Relaxed structures: amorphous SiO2/HfO2 with an oxide layer of 75% Ho and 25% Sc

Each slab has the added oxide between SiO2 below and HfO2 above. Learned potentials melted, quenched and relaxed it. DFT then relaxed only its middle, for up to 12 steps.

A slab (Hf24Ho6O108Sc2Si24), relaxed in r2SCAN:
164
Lattice="10.5 0 0 0 10.5 0 0 0 29" pbc="T T F"
O 4.412 6.795 5.275
O 7.144 5.593 5.376
O 6.762 8.245 5.415
O 9.366 8.758 5.423
O 7.743 0.365 5.609
O 1.712 7.989 5.605
O 1.966 5.513 5.811
Si 6.051 6.814 5.79
O 9.973 4.476 5.858
Si 2.872 6.86 5.996
Si 7.913 9.271 6.004
O 7.751 3.126 6.154
Si 8.308 4.665 6.18
Si 0.274 8.526 6.243
O 5.55 1.588 6.285
Si 7.18 1.645 6.484
Si 0.908 4.649 6.717
O 0.64 10.018 6.734
O 3.124 0.401 6.835
O 1.903 3.441 7.24
Si 4.538 0.977 7.403
O 5.881 6.712 7.402
O 10.245 7.582 7.443
O 8.402 5.485 7.577
O 3.268 7.054 7.573
Si 1.796 0.036 7.705
O 7.734 9.245 7.652
O 4.245 4.676 7.778
O 7.498 1.3 8.062
O 0.429 5.288 8.149
Si 4.544 6.226 8.16
Si 9.655 6.299 8.228
Si 3.195 3.532 8.252
O 5.365 10.351 8.253
O 4.045 2.17 8.361
O 1.057 1.199 8.6
Si 6.973 10.341 8.611
O 2.264 9.379 8.751
O 4.505 7.114 9.519
Si 3.007 8.073 9.529
O 2.753 4.162 9.685
O 9.245 6.769 9.656
O 2.075 6.844 10.064
O 7.185 10.325 10.192
Si 0.786 1.142 10.278
O 3.728 8.993 10.688
O 2.32 0.916 10.821
O 0.14 2.577 10.77
Si 2.541 5.377 10.803
O 10.407 10.352 10.845
Si 8.654 6.51 11.142
O 7.07 6.43 11.178
O 4.888 0.788 11.357
Si 3.433 10.427 11.43
O 9.305 5.017 11.549
Si 6.434 0.128 11.602
O 1.337 4.808 11.702
O 3.831 5.628 11.697
Si -0.001 3.916 11.793
O 9.088 7.962 11.81
Ho 5.281 7.224 11.854
Si 10.032 9.275 12.097
O 6.245 9.221 12.322
O 0.922 8.523 12.532
O 7.038 1.182 12.671
O 6.211 4 12.908
O 3.182 9.954 12.896
Ho 4.99 2.268 13.219
O 10.384 3.282 13.296
O 9.387 10.118 13.329
O 2.826 2.148 13.656
O 7.871 5.965 14.029
O 2.359 6.741 13.986
Si 1.225 7.86 13.989
Sc 8.653 1.876 14.135
O 5.138 7.632 14.139
Si 6.855 4.656 14.207
O 10.281 7.24 14.548
Ho 6.47 9.576 14.479
Sc 3.08 0.113 14.683
O 4.984 0.619 14.663
Hf 1.383 2.792 14.801
O 7.769 3.549 15.006
O 1.531 9.099 15.022
O 10.323 1.496 15.134
Hf 4.005 6.341 15.054
Si 8.794 6.824 15.065
O 5.6 5.011 15.21
O 8.085 8.281 15.366
O 7.804 0.628 15.519
Ho 9.918 9.904 15.568
O 2.295 4.286 15.845
O 2.219 1.314 16.005
O 8.814 6.145 16.537
O 3.536 7.304 16.633
Ho 7.512 4.354 17.194
O 8.691 2.528 17.5
O 6.098 2.579 17.528
O 6.16 9.678 17.494
O 8.826 9.814 17.512
Hf 7.475 0.943 17.649
O 6.284 6.195 17.637
Ho 7.564 7.921 17.622
O 0.847 9.662 17.593
O 0.78 2.748 17.667
O 1.257 6.228 17.817
Hf 1.991 0.987 17.932
Hf 2.121 4.308 17.866
Hf 2.286 8.104 17.988
O 3.361 10.008 18.147
O 3.203 2.408 18.59
O 3.917 4.76 18.592
O 9.014 4.628 18.949
Hf 9.877 2.725 19.134
O 9.086 7.801 19.141
Hf 5.049 2.855 19.156
Hf 5.144 6.21 19.206
Hf 10.264 6.17 19.221
Hf 5.048 9.561 19.165
Hf 9.998 9.701 19.196
O 3.799 7.785 19.265
O 8.77 0.92 19.403
O 0.852 0.915 19.641
O 5.928 0.937 19.577
O 0.998 4.414 19.679
O 6.22 4.441 19.715
O 1.042 8.036 19.685
O 6.316 7.998 19.659
O 5.036 2.701 21.335
O 10.29 2.7 21.311
O 5.035 6.201 21.333
O 10.289 6.199 21.31
O 5.035 9.7 21.334
O 10.288 9.699 21.311
O 2.318 2.693 21.52
O 7.563 2.703 21.518
O 2.317 6.195 21.517
O 7.562 6.2 21.519
O 2.318 9.696 21.52
O 7.56 9.701 21.521
Hf 1.203 0.945 21.798
Hf 6.448 0.951 21.816
Hf 1.203 4.444 21.796
Hf 6.448 4.45 21.816
Hf 1.203 7.946 21.796
Hf 6.448 7.949 21.816
Hf 3.783 2.694 22.918
Hf 9.04 2.7 22.898
Hf 3.782 6.195 22.915
Hf 9.04 6.198 22.898
Hf 3.783 9.694 22.917
Hf 9.039 9.699 22.898
O 2.635 0.944 23.338
O 5.078 0.948 23.29
O 10.331 0.949 23.266
O 7.892 0.952 23.333
O 2.635 4.445 23.333
O 5.079 4.448 23.292
O 10.334 4.446 23.266
O 7.894 4.451 23.334
O 2.635 7.944 23.334
O 5.079 7.946 23.291
O 7.893 7.949 23.332
O 10.332 7.95 23.265

A slab (Hf24Ho6O108Sc2Si24), relaxed in r2SCAN:
164
Lattice="10.5 0 0 0 10.5 0 0 0 29" pbc="T T F"
O 4.008 6.889 5.273
O 0.987 2.714 5.411
O 1.86 5.415 5.399
O 1.375 8.033 5.457
O 0.278 0.039 5.603
O 5.607 4.732 5.643
O 6.736 7.254 5.658
O 9.162 8.438 5.811
Si 2.464 6.873 5.87
O 5.872 1.86 5.994
Si 0.933 4.253 6.032
Si 5.41 6.345 5.967
O 9.908 4.815 6.138
Si 0.179 8.973 6.11
Si 1.073 1.298 6.263
O 6.916 9.828 6.256
Si 7.649 8.38 6.449
O 2.594 0.757 6.484
Si 6.163 3.413 6.46
O 7.766 3.491 6.479
Si 6.219 0.589 6.991
Si 8.824 4.387 7.278
O 2.664 7.051 7.49
O 1.383 4.031 7.562
O 5.21 6.527 7.566
O 4.829 0.07 7.687
O 0.377 8.959 7.708
O 0.527 1.597 7.792
Si 3.307 0.58 7.939
O 5.564 3.476 7.961
O 8.032 5.595 7.958
O 7.292 1.156 8.103
O 7.77 8.082 8.059
Si 3.836 6.4 8.417
Si 0.557 3.048 8.541
O 9.531 3.603 8.519
O 3.46 4.846 8.539
O 3.392 2.081 8.561
Si 4.21 3.451 8.825
O 2.446 10.055 8.901
Si 7.889 6.783 9.012
Si 0.781 9.626 9.098
O 9.721 0.075 9.365
Si 8.223 0.696 9.382
O 4.148 7.248 9.771
O 6.615 6.444 9.883
O 9.214 7.011 9.864
O 1.086 3.262 10.033
O 4.744 3.171 10.329
O 0.752 8.597 10.322
O 7.452 1.002 10.686
O 0.861 5.966 10.825
Si 5.379 6.885 10.846
Si 10.399 7.313 10.928
Si 0.96 4.4 11.226
O 4.751 5.542 11.488
Ho 5.925 2.336 11.858
O 6.054 7.821 11.949
O 2.353 4.133 12.038
O 10.207 3.93 12.092
O 7.95 5.391 12.264
O 9.751 7.644 12.347
Si 3.719 4.975 12.555
O 7.88 2.811 12.785
Si 8.773 4.158 12.849
O 4.537 0.967 12.921
Sc 7.816 7.226 12.857
O 3.123 6.241 13.344
O 4.448 3.791 13.36
Ho 2.724 2.273 13.69
O 9.178 4.362 14.433
Si 4.971 0.65 14.47
O 1.896 0.38 14.555
O 6.576 0.594 14.624
O 10.403 2.109 14.647
Si 2.577 6.577 14.838
O 8.058 6.912 14.809
Ho 8.098 2.176 14.999
O 1.096 5.867 15.022
O 2.155 8.116 15.021
Si 0.434 0.687 15.186
O 4.271 1.895 15.248
O 6.647 3.781 15.198
O 9.957 9.889 15.202
O 2.273 3.562 15.26
O 4.49 9.858 15.36
Ho 10.261 7.565 15.661
Hf 0.424 4.067 15.822
O 3.749 6.086 15.847
Hf 7.842 5.235 15.939
Ho 4.554 3.96 15.972
Hf 2.572 9.697 16.328
O 8.266 0.682 16.654
Ho 6.364 9.981 16.726
O 0.784 0.883 16.796
O 9.683 5.653 16.771
O 8.892 3.273 16.881
O 6.255 5.282 17.208
O 0.872 8.802 17.167
O 8.762 8.165 17.363
O 6.12 8 17.526
Hf 9.675 9.915 17.489
O 3.564 8.557 17.628
O 1.156 4.272 17.674
Sc 4.482 6.694 17.74
O 3.054 0.675 17.831
O 5.99 1.376 17.796
O 4.068 4.664 18.166
Hf 7.972 1.701 18.461
O 9.801 0.958 18.803
Hf 1.299 1.451 18.843
Hf 9.722 4.76 18.815
O 7.712 9.977 18.84
Hf 7.406 7.945 18.979
Hf 4.433 1.39 19.146
O 8.122 6.049 19.069
Hf 6.377 4.757 19.165
O 8.018 3.521 19.262
Hf 2.32 4.747 19.322
O 2.985 6.733 19.284
O 2.819 2.677 19.442
O 0.488 6.036 19.636
Hf 2.994 8.73 19.552
O 0.354 3.18 19.696
O 5.704 6.62 19.67
O 4.764 9.95 19.677
O 1.445 10.066 19.683
O 5.548 3.001 19.752
O 4.102 1.264 21.311
O 9.353 1.268 21.299
O 4.102 4.763 21.311
O 9.356 4.769 21.297
O 4.098 8.271 21.311
O 9.352 8.278 21.297
O 1.384 1.268 21.502
O 6.63 1.265 21.505
O 1.385 4.766 21.499
O 6.63 4.769 21.497
O 1.381 8.27 21.504
O 6.628 8.268 21.498
Hf 0.27 3.016 21.782
Hf 5.517 3.016 21.791
Hf 0.271 6.518 21.78
Hf 5.516 6.517 21.792
Hf 0.268 10.02 21.784
Hf 5.514 10.017 21.794
Hf 2.854 1.265 22.897
Hf 8.108 1.266 22.887
Hf 2.853 4.763 22.895
Hf 8.107 4.769 22.881
Hf 2.852 8.267 22.898
Hf 8.105 8.269 22.883
O 9.403 6.521 23.25
O 1.706 3.017 23.318
O 4.15 3.013 23.267
O 6.961 3.021 23.312
O 9.401 3.019 23.253
O 1.708 6.515 23.313
O 4.151 6.516 23.267
O 6.962 6.519 23.311
O 1.706 10.018 23.318
O 4.15 10.016 23.272
O 6.96 10.015 23.316
O 9.401 10.02 23.26

A slab (Hf24Ho6O108Sc2Si24), relaxed in r2SCAN:
164
Lattice="10.5 0 0 0 10.5 0 0 0 29" pbc="T T F"
O 7.545 0.778 5.159
O 10.329 0.141 5.275
O 1.851 8.677 5.387
O 4.796 1.503 5.503
O 2.401 5.958 5.605
O 2.276 0.732 5.653
O 6.737 3.185 5.671
Si 8.825 0.057 5.888
Si 6.364 1.635 5.916
O 4.416 7.71 5.888
O 8.548 8.969 5.883
Si 2.773 7.508 6.041
Si 1.202 10.078 5.981
O 6.147 5.694 6.083
O 2.776 3.269 6.163
Si 3.366 1.736 6.27
O 0.393 4.509 6.619
Si 2.027 4.667 6.573
Si 6.69 4.343 6.784
O 9.346 6.672 6.824
Si 5.548 6.995 6.845
Si 8.456 7.984 7.149
O 8.212 4.478 7.327
O 8.913 0.657 7.42
Si 9.656 5.201 7.435
O 6.854 7.806 7.357
O 6.475 1.238 7.499
O 2.497 7.604 7.64
O 0.888 9.844 7.571
O 3.584 1.217 7.786
O 5.593 3.934 7.926
O 2.55 5.073 8.061
O 4.798 6.534 8.205
Si 7.773 1.135 8.482
O 9.142 8.653 8.453
Si 3.217 6.475 8.551
Si 0.05 9.358 8.873
O 10.115 5.268 8.982
O 8.285 2.524 9.149
Si 3.738 1.253 9.395
O 0.809 8.096 9.541
Si 5.243 3.98 9.566
O 7.482 0.178 9.751
O 4.716 2.476 9.845
O 2.257 1.582 9.948
O 2.837 6.965 10.044
O 4.341 10.353 10.032
O 10.421 10.458 10.033
O 4.257 5.117 10.237
O 6.647 4.159 10.376
Si 10.415 4.919 10.514
Si 7.924 3.216 10.559
O 1.189 3.948 10.624
Si 1.203 7.56 11.023
Si 1.653 2.481 11.158
O 9.139 4.102 11.204
O 0.168 6.3 11.284
Si 3.715 6.362 11.347
Si 7.579 0.355 11.367
Si 4.694 9.73 11.52
O 4.873 7.961 11.56
O 0.255 1.724 11.659
O 7.712 2.003 11.659
Si 0.079 10.476 11.722
O 0.846 8.933 11.87
O 6.217 10.209 11.953
O 8.914 10.202 12.054
O 2.391 7.079 12.196
O 2.697 2.583 12.344
O 3.565 10.133 12.552
O 4.473 5.805 12.665
O 6.849 6.594 13.139
Si 5.357 7.121 13.071
O 0.669 0.128 13.384
Sc 9.292 2.749 13.429
Ho 2.334 8.821 13.809
Ho 2.029 1.637 14.094
O 4.685 8.014 14.233
O 8.54 1.25 14.356
O 0.519 3.112 14.384
Ho 9.336 9.686 14.525
O 8.311 4.046 14.638
O 0.503 8.15 14.671
Hf 7.789 6.119 14.898
O 7.816 8.2 14.939
O 2.62 0.06 15.565
O 9.462 6.12 15.982
Ho 5.994 8.687 16.01
Ho 7.566 2.096 16.123
Ho 10.406 4.151 16.188
O 6.388 6.18 16.227
O 6.088 0.372 16.291
Hf 0.216 7.624 16.565
O 9.806 9.598 16.582
O 1.7 6.211 16.711
O 9.646 2.248 16.819
Hf 2.701 10.475 17.552
O 7.367 3.709 17.695
O 1.539 8.808 17.731
O 7.223 8.946 17.82
O 4.407 9.206 17.792
O 1.166 3.981 17.92
O 4.332 4.065 17.894
Sc 9.803 0.576 17.963
O 7.794 1.098 18.108
Hf 6.121 5.275 18.084
Hf 2.687 5.343 18.238
Hf 6.005 0.161 18.378
O 1.298 1.172 18.375
O 4.125 1.228 18.36
O 4.489 6.54 18.358
O 9.875 7.33 18.532
O 7.184 6.434 19.218
Hf 8.056 8.123 19.375
Hf 7.913 2.734 19.496
Hf 4.485 2.846 19.537
Hf 0.674 2.885 19.535
Hf 4.184 8.113 19.525
O 2.329 6.785 19.622
Hf 0.878 8.228 19.563
O 9.609 1.63 19.729
O 6.137 1.631 19.834
O 2.645 3.878 19.976
O 9.572 4.099 19.962
O 6.045 4.154 19.959
O 5.989 9.214 19.984
O 2.645 9.42 19.964
O 9.679 9.402 19.971
O 0.851 2.934 21.645
O 4.352 2.934 21.642
O 7.855 2.936 21.64
O 0.844 8.185 21.637
O 4.353 8.184 21.637
O 7.863 8.186 21.637
O 0.851 0.213 21.832
O 4.353 0.209 21.833
O 7.854 0.212 21.829
O 0.85 5.46 21.834
O 4.351 5.459 21.834
O 7.852 5.462 21.829
Hf 2.599 4.345 22.127
Hf 6.102 4.346 22.124
Hf 9.6 4.343 22.125
Hf 2.6 9.598 22.121
Hf 6.105 9.597 22.119
Hf 9.602 9.593 22.123
Hf 0.851 1.679 23.227
Hf 4.353 1.681 23.224
Hf 7.854 1.679 23.223
Hf 0.849 6.932 23.222
Hf 4.352 6.931 23.221
Hf 7.854 6.931 23.22
O 2.602 0.533 23.648
O 6.103 0.532 23.647
O 9.602 0.528 23.65
O 2.602 2.974 23.6
O 6.104 2.973 23.595
O 9.598 2.971 23.599
O 2.6 5.785 23.649
O 6.102 5.784 23.648
O 9.599 5.78 23.65
O 2.598 8.225 23.589
O 6.105 8.224 23.589
O 9.603 8.223 23.6

A slab (Hf24Ho6O108Sc2Si24), relaxed in r2SCAN:
164
Lattice="10.5 0 0 0 10.5 0 0 0 29" pbc="T T F"
O 3.939 5.173 5.303
O 6.318 6.711 5.28
O 1.421 1.264 5.534
O 8.316 8.392 5.459
O 9.181 1.003 5.6
O 1.202 4.577 5.599
O 3.978 0.631 5.735
O 0.269 9.429 5.735
O 8.992 4.563 5.797
O 10.44 6.802 5.806
O 5.67 9.144 5.767
O 6.534 1.057 5.959
Si 5.37 5.598 5.972
Si 6.825 8.054 6.042
Si 0.126 0.5 6.118
O 6.305 4.277 6.128
Si 2.709 4.539 6.191
Si 9.786 8.22 6.165
Si 10.389 5.257 6.279
Si 5.329 0.082 6.409
Si 2.78 1.459 6.403
O 3.137 3.019 6.488
Si 7.97 1.132 6.682
Si 7.769 4.099 6.787
O 8.038 2.604 7.317
O 4.993 6.322 7.373
O 2.613 5.385 7.575
O 0.086 0.824 7.73
O 7.034 8.044 7.67
O 9.595 8.329 7.781
O 8.042 10.459 7.794
O 2.591 0.856 7.904
O 10.423 5.112 7.914
O 5.168 0.045 8.032
O 7.86 4.992 8.136
Si 3.793 6.082 8.416
Si 8.206 8.943 8.359
O 3.249 7.676 8.513
Si 1.27 0.757 8.831
Si 9.235 4.966 9.006
O 1.268 9.63 9.12
Si 2.58 8.77 9.462
Si 5.033 0.01 9.635
O 4.012 5.558 9.921
O 8.582 8.922 9.915
O 9.115 6.29 9.975
O 3.593 9.876 10.046
O 9.44 3.748 10.101
O 1.059 1.56 10.164
O 6.077 9.392 10.206
O 5.181 1.472 10.252
O 2.036 7.853 10.71
Si 8.822 7.619 10.841
Si 9.087 3.25 11.646
Ho 5.45 2.895 11.692
Sc 3.548 6.473 11.684
O 7.443 7.585 11.701
Si 6.18 8.644 11.655
Si 1.001 1.198 11.759
O 7.525 2.878 11.77
O 10.071 7.898 11.834
O 4.86 7.78 11.959
Si 1.098 8.402 11.964
O 1.053 10.052 12.083
O 9.978 1.833 12.152
O 2.202 1.985 12.41
O 6.39 9.847 12.717
O 9.441 4.3 12.821
O 4.209 4.884 12.935
O 1.889 7.423 12.997
O 4.972 1.585 13.339
Si 5.826 0.306 13.903
Ho 3.017 2.538 14.281
O 6.483 5.656 14.252
Si 4.918 5.356 14.409
Ho 9.373 1.522 14.541
Ho 8.526 5.187 14.526
O 7.112 0.857 14.733
Ho 1.683 6.24 14.794
O 4.966 9.857 14.927
O 0.959 1.778 15.005
O 3.994 6.589 15.023
O 9.991 6.709 15.106
O 1.897 4.178 15.182
O 4.755 3.965 15.288
O 9.435 10.06 15.323
O 8.748 3.362 15.726
O 1.762 8.112 15.825
Hf 10.202 8.453 16.096
Hf 3.792 8.624 16.108
O 3.22 2.221 16.561
Ho 7.041 10.164 16.611
Hf 1.281 2.865 16.67
O 3.035 10.155 16.984
O 8.354 8.408 17.095
Hf 4.749 3.375 17.238
O 5.539 8.566 17.198
O 10.213 1.733 17.475
O 0.304 4.428 17.494
O 5.344 1.222 17.582
O 6.516 4.226 17.644
Hf 8.656 3.134 17.741
O 3.629 4.963 17.779
O 7.772 1.363 17.862
O 0.153 8.379 18.066
O 3.353 7.755 18.22
Hf 3.389 0.858 18.448
O 1.921 2.261 18.679
O 8.663 4.989 18.713
Si 3.353 6.194 18.745
Hf 8.71 8.367 19.039
O 7.046 9.71 19.14
Hf 5.487 8.363 19.163
Hf 0.349 1.177 19.336
Hf 0.115 5.002 19.342
Hf 6.359 1.34 19.375
O 7.097 7.056 19.366
O 4.634 2.66 19.452
Hf 6.829 4.965 19.483
O 1.901 6.155 19.453
Sc 1.446 8.335 19.488
O 1.871 10.283 19.459
O 7.353 3.037 19.803
O 10.003 3.05 19.819
O 4.633 6.366 19.789
O 4.585 10.163 19.786
O 9.845 6.806 19.92
O 9.658 10.049 19.863
O 0.564 1.315 21.472
O 5.814 1.316 21.474
O 0.564 4.825 21.47
O 5.814 4.821 21.474
O 0.566 8.322 21.471
O 5.815 8.322 21.474
O 3.287 1.325 21.668
O 8.536 1.326 21.667
O 3.287 4.825 21.668
O 8.536 4.825 21.666
O 3.287 8.324 21.667
O 8.538 8.323 21.667
Hf 4.401 3.075 21.96
Hf 9.65 3.076 21.957
Hf 4.402 6.576 21.957
Hf 9.652 6.575 21.955
Hf 4.402 10.075 21.957
Hf 9.652 10.075 21.955
Hf 1.816 1.322 23.056
Hf 7.067 1.322 23.058
Hf 1.815 4.824 23.056
Hf 7.067 4.824 23.058
Hf 1.816 8.323 23.056
Hf 7.068 8.323 23.057
O 0.524 3.076 23.426
O 5.774 3.074 23.431
O 0.523 6.576 23.428
O 5.774 6.578 23.43
O 0.523 10.075 23.428
O 5.774 10.075 23.43
O 2.964 3.074 23.484
O 8.215 3.076 23.484
O 2.964 6.574 23.482
O 8.216 6.572 23.482
O 2.964 10.074 23.48
O 8.215 10.074 23.48

A slab (Hf24Ho6O108Sc2Si24), relaxed in r2SCAN:
164
Lattice="10.5 0 0 0 10.5 0 0 0 29" pbc="T T F"
O 1.486 5.811 5.118
O 1.448 0.438 5.411
O 2.027 2.975 5.374
O 0.643 8.482 5.474
O 9.312 0.175 5.792
O 3.98 1.221 5.789
Si 1.259 4.335 5.831
O 10.128 4.132 5.87
O 6.756 0.891 5.954
Si 1.515 7.2 6.027
O 5.111 9.277 6.035
Si 0.287 9.986 6.033
Si 2.407 1.551 6.107
O 3.102 7.544 6.24
Si 5.26 0.381 6.36
Si 8.188 0.898 6.766
Si 4.492 8.036 6.918
O 7.865 5.227 7.047
O 8.543 2.497 7.093
Si 9.067 4.085 7.126
O 5.612 6.841 7.114
O 1.867 4.511 7.334
O 0.76 6.857 7.433
O 2.063 1.444 7.738
O 0.387 9.993 7.657
Si 6.961 6.324 7.913
O 5.217 0.581 7.96
O 8.077 10.421 8.112
Si 0.943 5.465 8.254
O 7.754 7.709 8.345
O 10.018 4.666 8.377
O 4.125 8.691 8.375
Si 0.948 0.635 8.658
Si 7.718 9.151 9.034
Si 4.861 9.972 9.068
O 10.169 1.546 9.188
O 6.57 5.417 9.19
O 1.691 5.915 9.617
O 6.261 9.407 9.63
O 8.067 3.127 9.752
O 1.634 0.205 10.054
Si 6.982 4.249 10.219
O 8.707 9.088 10.288
Si 9.175 2.083 10.361
O 4.13 10.345 10.425
O 5.598 3.49 10.556
Si 2.838 0.505 11.118
O 3.277 2.085 11.118
Si 1.739 6.684 11.059
O 8.334 0.968 11.205
O 0.471 7.706 11.167
O 7.723 5.06 11.42
O 10.086 2.857 11.469
Si 4.5 3.012 11.632
O 2.994 7.41 11.722
Si 8.378 9.9 11.655
O 1.308 5.458 12.07
O 3.738 4.314 12.206
O 7.135 9.276 12.47
O 9.722 9.62 12.539
Si 10.346 8.128 12.588
O 2.544 10.462 12.609
O 5.37 2.331 12.82
Si 8.352 5.579 12.777
O 9.03 7.09 12.829
Si 10.284 3.107 13.042
Si 2.368 4.652 12.956
O 1.407 3.349 13.354
O 9.361 4.441 13.432
Ho 3.009 8.541 13.629
O 7.231 5.806 13.914
O 0.799 8.116 13.892
O 10.007 1.879 14.032
Hf 7.062 8.116 14.13
O 2.787 5.439 14.308
Si 5.177 2.399 14.425
O 5.121 7.891 14.464
O 3.755 1.71 14.817
Ho 1.607 1.298 14.892
O 8.113 9.554 15.026
O 5.284 3.854 15.097
O 6.188 1.403 15.261
O 10.323 5.998 15.497
O 2.776 9.81 15.577
Ho 8.624 1.068 15.665
Hf 8.467 5.151 15.698
O 8.205 3.229 15.839
Ho 4.848 6.017 15.84
O 7.939 7.177 15.832
Hf 1.533 5.199 15.915
Ho 9.82 8.37 15.904
O 1.587 3.235 16.097
O 0.122 0.117 16.175
Sc 4.374 0.391 16.275
O 2.852 6.607 16.576
O 6.655 5.255 16.882
Ho 6.347 3.059 17.018
O 2.748 1.227 17.4
O 5.618 7.756 17.467
Sc 1.675 10.007 17.538
O 4.126 4.303 17.632
O 0.667 8.202 17.636
O 9.012 5.341 17.73
O 5.454 1.108 17.763
O 8.609 8.479 17.9
O 8.159 1.424 17.954
O 1.343 5.052 18.011
Hf 2.412 3.081 18.09
Hf 7.426 6.817 18.063
Hf 2.099 6.968 18.455
O 3.105 8.824 18.572
O 0.571 2.892 18.951
O 0.446 10.319 19.181
O 6.124 3.11 19.328
Hf 4.871 8.146 19.315
Hf 6.586 1.021 19.38
Hf 9.699 1.462 19.379
Hf 10.044 4.884 19.366
Hf 9.875 8.48 19.4
Hf 4.887 4.627 19.524
O 6.012 6.356 19.514
O 0.567 6.75 19.744
O 5.716 9.837 19.74
O 3.474 6.517 19.846
O 3.263 3.336 19.903
O 8.583 6.712 19.863
O 8.776 3.24 19.954
O 8.416 10.335 19.966
O 4.538 1.402 21.545
O 9.785 1.412 21.534
O 4.542 4.905 21.543
O 9.787 4.909 21.537
O 4.542 8.397 21.548
O 9.789 8.406 21.538
O 2.011 1.397 21.729
O 7.257 1.412 21.737
O 2.012 4.897 21.731
O 7.26 4.914 21.742
O 2.016 8.396 21.736
O 7.26 8.409 21.741
Hf 3.128 3.149 22.023
Hf 8.373 3.162 22.022
Hf 3.13 6.645 22.026
Hf 8.375 6.661 22.026
Hf 3.128 10.148 22.028
Hf 8.373 10.161 22.02
Hf 0.538 1.4 23.117
Hf 5.789 1.407 23.131
Hf 0.539 4.898 23.121
Hf 5.789 4.907 23.133
Hf 0.54 8.398 23.122
Hf 5.791 8.405 23.135
O 1.687 3.146 23.544
O 4.495 3.157 23.5
O 9.745 3.157 23.494
O 1.684 6.645 23.545
O 4.492 6.649 23.508
O 9.743 6.656 23.499
O 1.683 10.147 23.545
O 4.492 10.154 23.507
O 9.742 10.161 23.491
O 6.938 3.159 23.553
O 6.937 6.661 23.559
O 6.935 10.159 23.55

A slab (Hf24Ho6O108Sc2Si24), relaxed in r2SCAN:
164
Lattice="10.5 0 0 0 10.5 0 0 0 29" pbc="T T F"
O 3.78 10.468 5.118
O 1.109 0.936 5.197
O 9.047 0.356 5.408
O 6.567 9.819 5.377
O 8.426 7.992 5.535
Si 2.573 0.771 5.878
Si 8.095 9.594 5.909
Si 10.237 1.318 6.032
O 10.096 2.97 6.042
O 6.473 6.124 6.034
Si 5.128 10.182 6.042
O 3.135 2.263 6.216
O 8.878 5.301 6.281
Si 7.968 6.648 6.391
O 5.051 3.951 6.562
O 5.435 1.147 6.724
O 4.681 8.892 6.928
Si 4.541 2.48 7.013
Si 9.962 4.317 7.005
Si 5.628 5.337 7.185
O 0.673 5.413 7.284
O 2.347 10.496 7.314
O 8.275 9.634 7.522
O 10.433 0.871 7.587
O 2.32 7.533 7.703
O 4.578 6.407 7.792
Si 3.906 7.888 7.941
O 7.896 7.128 7.96
Si 0.96 6.769 8.178
O 10.276 7.886 8.165
Si 1.273 0.52 8.418
O 6.603 4.826 8.383
O 9.624 3.639 8.451
Si 8.754 8.41 8.474
O 4.354 2.448 8.619
O 7.571 1.608 8.963
O 1.637 1.923 9.186
Si 8.684 2.659 9.364
O 4.059 8.302 9.504
O 1.097 9.933 9.591
O 2.968 4.515 9.68
O 1.022 6.222 9.704
Si 4.057 3.351 9.962
Si 6.766 4.722 10.005
O 8.658 8.948 9.951
O 9.741 1.87 10.333
O 7.915 3.665 10.39
O 5.367 4.122 10.503
Si 0.799 2.224 10.562
Si 1.795 5.136 10.616
Ho 6.776 0.865 10.896
O 7.198 6.014 10.898
O 0.93 3.754 11.06
Si 4.196 8.708 11.077
O 3.631 2.442 11.232
O 5.535 9.615 11.197
Si 1.384 10.075 11.196
Si 9.077 9.058 11.492
O 2.82 9.481 11.508
O 1.264 1.124 11.649
O 0.13 9.297 11.902
O 2.03 5.748 12.054
O 8.102 10.166 12.091
O 8.705 7.652 12.178
Si 8.119 6.089 12.272
O 4.395 7.624 12.272
O 5.791 1.768 12.503
O 9.286 5.06 12.514
Si 4.303 2.267 12.755
Ho 6.56 8.54 13.094
Ho 0.711 4.726 13.4
O 3.35 1.224 13.566
O 4.23 3.686 13.591
O 7.175 6.337 13.578
O 1.59 8.134 14.11
Hf 3.384 7.517 14.184
O 0.84 0.673 14.574
O 2.63 5.573 14.644
Ho 10.309 9.327 14.624
O 5.134 8.523 14.692
O 7.989 9.193 14.65
Si 2.258 1.369 14.794
O 2.003 3.075 14.772
Si 3.344 4.097 14.901
O 10.354 5.903 14.954
Sc 8.324 5.966 15.354
O 3.018 0.834 16.114
O 3.052 7.715 16.237
O 4.049 4.108 16.293
O 8.332 4.34 16.297
Hf 1.136 6.701 16.305
Ho 6.598 9.05 16.26
O 0.072 8.285 16.459
O 7.723 7.3 16.707
O 10.264 5.958 17.793
O 2.39 5.864 17.86
O 7.082 10.428 17.858
Hf 3.485 0.967 18.033
O 2.341 2.668 18.017
O 4.612 9.494 17.976
O 10.094 2.386 18.1
Hf 8.995 4.197 18.125
O 4.854 2.441 18.17
O 4.949 6.097 18.178
Hf 3.652 7.667 18.167
Hf 3.685 4.244 18.325
Sc 8.936 7.589 18.331
O 9.638 9.637 18.415
Hf 8.672 0.929 18.719
O 7.632 2.794 18.699
O 7.901 5.596 19.068
O 2.003 8.116 19.17
O 1.973 0.533 19.302
O 7.22 8.043 19.405
Hf 1.016 2.558 19.603
Hf 6.044 9.662 19.626
Ho 1.04 5.967 19.67
Hf 6.194 6.252 19.735
Hf 0.643 9.518 19.727
Hf 6.04 2.394 19.773
O 2.342 4.186 19.928
O 10.165 4.178 20.04
O 4.712 0.771 20.108
O 5.149 4.294 20.066
O 4.767 7.862 20.14
O 7.319 0.722 20.211
O 10.102 0.879 20.238
O 10.078 7.736 20.169
O 0.741 2.541 21.826
O 5.994 2.541 21.832
O 0.744 6.037 21.825
O 5.994 6.042 21.833
O 0.743 9.538 21.826
O 5.997 9.538 21.831
O 3.469 2.543 22.029
O 8.714 2.542 22.02
O 3.467 6.044 22.027
O 8.717 6.044 22.02
O 3.466 9.545 22.028
O 8.718 9.542 22.02
Hf 4.582 0.793 22.32
Hf 9.832 0.793 22.308
Hf 4.583 4.295 22.317
Hf 9.831 4.293 22.306
Hf 4.581 7.795 22.319
Hf 9.833 7.793 22.307
Hf 1.995 2.542 23.413
Hf 7.248 2.54 23.414
Hf 1.995 6.04 23.413
Hf 7.25 6.043 23.414
Hf 1.993 9.541 23.414
Hf 7.251 9.539 23.414
O 0.702 0.792 23.782
O 3.142 0.793 23.843
O 5.956 0.791 23.789
O 8.398 0.791 23.836
O 0.702 4.293 23.781
O 3.143 4.293 23.841
O 5.955 4.295 23.789
O 8.396 4.293 23.833
O 0.701 7.792 23.782
O 3.141 7.793 23.842
O 5.955 7.797 23.789
O 8.398 7.791 23.837
